Relaxed structures: Fd-3m MgRh2O4(100) on Fm-3m MgO(100)

1 cell of MgRh2O4(100) on 4 of MgO(100), with [01-1] along [011]; the film is strained by −1.8% and −1.8% in the plane and +2.2% along its normal. The learned potential PET-MAD placed the film on the substrate, for up to three pairs of terminations. DFT then relaxed up to 6 Å on each side of the interface, with the rest of the substrate held and the rest of the film rigid, and the same atoms of each slab alone.

The interface (47 Mg, 80 O and 22 Rh atoms), relaxed in r2SCAN+rVV10:
149
Lattice="5.9181 0 0 0 5.9181 0 0 0 57.6" pbc="T T F"
Mg 2.956 0 7.271
Mg 5.915 0 7.271
O 1.477 1.479 7.255
O 4.436 1.479 7.255
Mg 2.956 2.959 7.271
Mg 5.915 2.959 7.271
O 1.477 4.438 7.255
O 4.436 4.438 7.255
O 2.956 -0.001 9.378
O 5.915 -0.001 9.378
Mg 1.477 1.479 9.359
Mg 4.436 1.479 9.359
O 2.956 2.958 9.378
O 5.915 2.958 9.378
Mg 1.477 4.438 9.359
Mg 4.436 4.438 9.359
Mg 2.957 0 11.453
Mg 5.916 0 11.453
O 1.478 1.479 11.471
O 4.437 1.479 11.471
Mg 2.957 2.959 11.453
Mg 5.916 2.959 11.453
O 1.478 4.438 11.471
O 4.437 4.438 11.471
O 0 0 13.553
O 2.959 0 13.553
Mg 1.48 1.48 13.553
Mg 4.439 1.48 13.553
O 0 2.959 13.553
O 2.959 2.959 13.553
Mg 1.48 4.439 13.553
Mg 4.439 4.439 13.553
Mg 0 0 15.646
Mg 2.959 0 15.646
O 1.48 1.48 15.646
O 4.439 1.48 15.646
Mg 0 2.959 15.646
Mg 2.959 2.959 15.646
O 1.48 4.439 15.646
O 4.439 4.439 15.646
O 0 0 17.738
O 2.959 0 17.738
Mg 1.48 1.48 17.738
Mg 4.439 1.48 17.738
O 0 2.959 17.738
O 2.959 2.959 17.738
Mg 1.48 4.439 17.738
Mg 4.439 4.439 17.738
O 1.481 1.477 19.838
O 4.438 1.478 19.843
Mg 0.001 2.957 19.835
Mg 2.959 2.957 19.843
O 1.481 4.437 19.834
O 4.438 4.436 19.838
Mg 0 5.916 19.841
Mg 2.96 5.916 19.835
Mg 1.478 1.467 21.95
Mg 4.44 1.47 21.938
O 0.01 2.964 21.928
O 2.951 2.962 21.949
Mg 1.48 4.442 21.916
O 0.005 5.906 21.939
O 2.954 5.906 21.944
Mg 4.44 4.44 21.951
Mg 2.988 0.029 24.024
O 1.464 1.464 24.007
Mg 5.899 2.921 23.964
O 4.455 4.433 24.016
O 4.448 1.478 24.053
Mg 2.989 2.909 24.103
Mg 5.873 0.034 24.157
O 1.471 4.447 24.151
O 2.848 3.145 26.092
Rh 1.474 4.409 26.206
O 0.054 5.636 26.349
Mg 4.278 2.895 27.273
O 1.39 4.432 28.246
Rh 2.817 5.818 28.293
Rh 5.842 5.858 28.252
O 1.37 1.242 28.352
O 4.354 1.317 28.389
O 4.372 4.447 28.429
Mg 1.403 2.849 29.412
O 2.993 5.886 30.312
O 5.757 5.884 30.332
Rh 4.369 1.441 30.453
Rh 4.372 4.402 30.463
O 2.973 2.924 30.601
O 5.752 2.925 30.603
Mg 1.405 5.885 31.535
O 4.377 1.524 32.516
O 4.371 4.325 32.515
Rh 2.894 2.925 32.642
Rh 5.852 2.925 32.639
O 1.418 1.526 32.765
O 1.409 4.325 32.764
Mg 4.374 5.883 33.728
O 0.013 2.925 34.693
O 2.813 2.932 34.694
Rh 1.415 1.449 34.818
Rh 1.414 4.407 34.818
O 0.015 5.883 34.943
O 2.814 5.89 34.942
Mg 4.373 2.926 35.908
O 1.412 1.366 36.87
O 1.418 4.483 36.871
Rh 2.893 5.883 36.994
Rh 5.853 5.884 36.997
O 4.368 1.366 37.12
O 4.377 4.485 37.12
Mg 1.415 2.924 38.084
O 2.972 5.884 39.048
O 5.772 5.891 39.05
Rh 4.373 1.448 39.173
Rh 4.374 4.408 39.173
O 2.974 2.925 39.298
O 5.773 2.931 39.297
Mg 1.414 5.885 40.263
O 4.377 1.524 41.227
O 4.371 4.325 41.225
Rh 5.852 2.925 41.349
Rh 2.894 2.925 41.352
O 1.418 1.526 41.475
O 1.409 4.325 41.475
Mg 4.374 5.883 42.439
O 0.013 2.925 43.403
O 2.813 2.932 43.405
Rh 1.415 1.449 43.528
Rh 1.414 4.407 43.529
O 0.015 5.883 43.654
O 2.814 5.89 43.652
Mg 4.372 2.94 44.625
O 1.409 1.375 45.569
O 1.412 4.498 45.574
Rh 2.886 5.891 45.697
Rh 5.849 5.891 45.719
O 4.375 1.346 45.808
O 4.376 4.506 45.805
Mg 1.289 2.934 46.759
O 2.907 5.917 47.732
O 5.699 0.01 47.817
Rh 4.297 1.514 47.873
O 2.913 2.936 47.913
O 5.659 2.954 47.885
Rh 4.309 4.414 47.908
Mg 1.383 0.057 48.946
O 3.951 4.155 49.786
Rh 2.919 2.621 49.895
O 1.833 1.238 50.367

The strained slab of Fd-3m MgRh2O4(100) alone (11 Mg, 44 O and 22 Rh atoms), relaxed in r2SCAN+rVV10:
77
Lattice="5.9181 0 0 0 5.9181 0 0 0 38.4" pbc="T T F"
O 3.045 3.354 6.955
Rh 1.626 4.451 7.327
O 0.115 5.541 7.491
Mg 4.225 2.846 8.352
O 1.416 4.364 9.307
O 1.387 1.203 9.433
Rh 2.834 5.763 9.408
Rh 5.854 5.792 9.362
O 4.364 1.26 9.485
O 4.376 4.376 9.546
Mg 1.401 2.785 10.524
O 3.002 5.86 11.435
O 5.763 5.856 11.466
Rh 4.377 1.412 11.565
Rh 4.379 4.371 11.58
O 2.974 2.895 11.708
O 5.762 2.897 11.715
Mg 1.413 5.86 12.654
O 4.384 1.501 13.629
O 4.378 4.301 13.628
Rh 2.901 2.901 13.754
Rh 5.859 2.901 13.751
O 1.425 1.502 13.878
O 1.417 4.302 13.877
Mg 4.381 5.859 14.841
O 0.02 2.901 15.806
O 2.82 2.908 15.807
Rh 1.422 1.425 15.931
Rh 1.421 4.383 15.931
O 0.022 5.86 16.056
O 2.821 5.867 16.054
Mg 4.38 2.902 17.02
O 1.419 1.342 17.983
O 1.425 4.46 17.984
Rh 2.9 5.86 18.107
Rh 5.86 5.861 18.11
O 4.376 1.342 18.232
O 4.384 4.461 18.233
Mg 1.422 2.9 19.196
O 2.979 5.86 20.161
O 5.779 5.867 20.162
Rh 4.38 1.424 20.286
Rh 4.381 4.384 20.286
O 2.981 2.901 20.411
O 5.78 2.908 20.41
Mg 1.421 5.862 21.376
O 4.384 1.501 22.339
O 4.378 4.301 22.338
Rh 2.901 2.901 22.465
Rh 5.859 2.901 22.462
O 1.425 1.502 22.588
O 1.417 4.302 22.588
Mg 4.381 5.859 23.552
O 0.02 2.901 24.516
O 2.82 2.908 24.518
Rh 1.422 1.425 24.641
Rh 1.421 4.383 24.641
O 0.022 5.86 24.767
O 2.821 5.867 24.765
Mg 4.379 2.916 25.737
O 1.416 1.351 26.681
O 1.419 4.475 26.686
Rh 2.893 5.867 26.81
Rh 5.856 5.868 26.832
O 4.382 1.323 26.921
O 4.383 4.483 26.918
Mg 1.296 2.911 27.872
O 2.914 5.893 28.845
O 5.706 5.904 28.93
Rh 4.304 1.49 28.986
O 2.92 2.913 29.026
O 5.667 2.931 28.997
Rh 4.316 4.39 29.021
Mg 1.391 0.034 30.058
O 3.958 4.131 30.899
Rh 2.926 2.597 31.008
O 1.84 1.214 31.48

The interface (47 Mg, 80 O and 22 Rh atoms), relaxed in r2SCAN+rVV10:
149
Lattice="5.9181 0 0 0 5.9181 0 0 0 57.6" pbc="T T F"
Mg 2.956 0 7.226
Mg 5.915 0 7.226
O 1.477 1.479 7.21
O 4.436 1.479 7.21
Mg 2.956 2.959 7.226
Mg 5.915 2.959 7.226
O 1.477 4.438 7.21
O 4.436 4.438 7.21
O 2.956 -0.001 9.333
O 5.915 -0.001 9.333
Mg 1.477 1.479 9.314
Mg 4.436 1.479 9.314
O 2.956 2.958 9.333
O 5.915 2.958 9.333
Mg 1.477 4.438 9.314
Mg 4.436 4.438 9.314
Mg 2.957 0 11.409
Mg 5.916 0 11.409
O 1.478 1.479 11.426
O 4.437 1.479 11.426
Mg 2.957 2.959 11.409
Mg 5.916 2.959 11.409
O 1.478 4.438 11.426
O 4.437 4.438 11.426
O 0 0 13.509
O 2.959 0 13.509
Mg 1.48 1.48 13.509
Mg 4.439 1.48 13.509
O 0 2.959 13.509
O 2.959 2.959 13.509
Mg 1.48 4.439 13.509
Mg 4.439 4.439 13.509
Mg 0 0 15.601
Mg 2.959 0 15.601
O 1.48 1.48 15.601
O 4.439 1.48 15.601
Mg 0 2.959 15.601
Mg 2.959 2.959 15.601
O 1.48 4.439 15.601
O 4.439 4.439 15.601
O 0 0 17.694
O 2.959 0 17.694
Mg 1.48 1.48 17.694
Mg 4.439 1.48 17.694
O 0 2.959 17.694
O 2.959 2.959 17.694
Mg 1.48 4.439 17.694
Mg 4.439 4.439 17.694
Mg 2.962 0.004 19.792
Mg 5.916 0.004 19.792
O 1.48 1.482 19.802
O 4.439 1.484 19.791
Mg 0 2.959 19.791
Mg 2.96 2.959 19.791
O 1.48 4.439 19.793
O 4.439 4.438 19.785
Mg 1.481 1.492 21.895
Mg 4.44 1.494 21.914
O 2.972 2.97 21.906
O 5.907 2.97 21.906
Mg 1.481 4.438 21.892
Mg 4.44 4.429 21.855
O 2.98 5.914 21.885
O 5.9 5.915 21.885
O 1.481 4.494 23.901
Mg 0.031 0.036 23.961
Mg 2.931 0.035 23.959
O 1.482 1.466 24.003
O 4.439 1.462 23.986
Mg 0.058 2.935 24.068
Mg 2.904 2.938 24.07
O 4.443 4.456 24.2
O 0.123 3.317 26.104
O 2.834 3.357 26.104
Rh 4.448 4.175 26.25
Mg 1.486 2.704 27.316
O 4.436 1.035 28.323
O 4.439 4.198 28.279
Rh 2.998 5.598 28.338
Rh 5.875 5.6 28.338
O 1.48 1.088 28.445
O 1.477 4.22 28.537
Mg 4.442 2.599 29.447
O 0.099 5.641 30.378
O 2.866 5.641 30.376
Rh 1.482 1.199 30.508
Rh 1.482 4.162 30.531
O 0.091 2.68 30.665
O 2.874 2.681 30.663
Mg 4.442 5.638 31.602
O 1.487 1.277 32.584
O 1.481 4.078 32.583
Rh 0.004 2.678 32.709
Rh 2.962 2.677 32.706
O 4.446 1.278 32.833
O 4.438 4.078 32.832
Mg 1.485 5.636 33.796
O 3.041 2.677 34.76
O 5.841 2.685 34.762
Rh 4.443 1.202 34.885
Rh 4.442 4.16 34.886
O 3.043 5.636 35.011
O 5.843 5.643 35.009
Mg 1.483 2.679 35.975
O 4.44 1.119 36.938
O 4.446 4.236 36.939
Rh 0.003 5.636 37.062
Rh 2.963 5.637 37.064
O 1.479 1.119 37.187
O 1.487 4.237 37.188
Mg 4.444 2.677 38.151
O 0.082 5.636 39.116
O 2.882 5.644 39.117
Rh 1.483 1.201 39.241
Rh 1.484 4.161 39.241
O 0.084 2.677 39.366
O 2.884 2.684 39.364
Mg 4.442 5.638 40.331
O 1.487 1.277 41.294
O 1.481 4.078 41.293
Rh 0.004 2.678 41.42
Rh 2.962 2.677 41.417
O 4.446 1.278 41.543
O 4.438 4.078 41.542
Mg 1.485 5.636 42.507
O 3.041 2.677 43.471
O 5.841 2.685 43.472
Rh 4.443 1.202 43.596
Rh 4.442 4.16 43.596
O 3.043 5.636 43.721
O 5.843 5.643 43.72
Mg 1.474 2.662 44.698
O 4.452 1.111 45.645
O 4.451 4.233 45.629
Rh 0.017 5.625 45.749
Rh 2.983 5.633 45.818
O 1.528 1.1 45.909
O 1.519 4.25 45.89
Mg 4.221 2.693 46.833
O 5.915 5.55 47.736
O 0.013 2.665 47.834
Rh 1.401 4.079 47.942
Rh 1.319 1.157 47.989
O 2.817 5.619 47.951
O 2.72 2.594 48.055
Mg 4.58 5.875 49.136
Rh 5.594 3.043 49.74
O 0.32 1.219 49.763
O 4.755 4.45 50.452

The strained slab of Fd-3m MgRh2O4(100) alone (11 Mg, 44 O and 22 Rh atoms), relaxed in r2SCAN+rVV10:
77
Lattice="5.9181 0 0 0 5.9181 0 0 0 38.4" pbc="T T F"
O 2.826 3.119 6.978
Rh 4.267 4.189 7.338
O 5.764 5.291 7.506
Mg 1.617 2.632 8.358
O 4.454 4.145 9.321
O 4.484 0.982 9.44
Rh 3.035 5.544 9.415
Rh 0.016 5.572 9.372
O 1.505 1.042 9.492
O 1.494 4.159 9.558
Mg 4.467 2.563 10.533
O 2.869 5.64 11.44
O 0.107 5.638 11.475
Rh 1.493 1.192 11.573
Rh 1.49 4.152 11.589
O 0.108 2.677 11.725
O 2.895 2.677 11.715
Mg 4.456 5.64 12.663
O 1.494 1.281 13.638
O 1.488 4.082 13.636
Rh 0.011 2.682 13.763
Rh 2.969 2.681 13.76
O 4.453 1.282 13.886
O 4.444 4.082 13.886
Mg 1.491 5.639 14.85
O 3.048 2.681 15.814
O 5.848 2.689 15.816
Rh 4.45 1.205 15.939
Rh 4.449 4.164 15.94
O 3.05 5.64 16.065
O 5.849 5.647 16.063
Mg 1.49 2.683 17.029
O 4.447 1.122 17.992
O 4.453 4.24 17.993
Rh 0.01 5.64 18.116
Rh 2.97 5.641 18.118
O 1.485 1.123 18.241
O 1.494 4.241 18.242
Mg 4.45 2.68 19.205
O 0.089 5.64 20.17
O 2.889 5.648 20.171
Rh 1.49 1.205 20.295
Rh 1.491 4.164 20.295
O 0.091 2.681 20.42
O 2.89 2.688 20.418
Mg 4.449 5.642 21.384
O 1.494 1.281 22.348
O 1.488 4.082 22.347
Rh 0.011 2.682 22.474
Rh 2.969 2.681 22.471
O 4.453 1.282 22.597
O 4.444 4.082 22.597
Mg 1.491 5.639 23.561
O 3.048 2.681 24.525
O 5.848 2.689 24.526
Rh 4.45 1.205 24.65
Rh 4.449 4.164 24.65
O 3.05 5.64 24.775
O 5.849 5.647 24.774
Mg 1.481 2.665 25.752
O 4.459 1.114 26.699
O 4.458 4.237 26.683
Rh 0.023 5.628 26.802
O 1.526 4.254 26.944
Rh 2.989 5.637 26.872
O 1.534 1.103 26.963
Mg 4.228 2.697 27.887
O 0.004 5.554 28.79
O 0.02 2.669 28.888
Rh 1.326 1.16 29.043
Rh 1.407 4.082 28.996
O 2.824 5.623 29.005
O 2.727 2.598 29.109
Mg 4.587 5.879 30.19
O 0.326 1.223 30.817
Rh 5.601 3.047 30.794
O 4.762 4.454 31.506
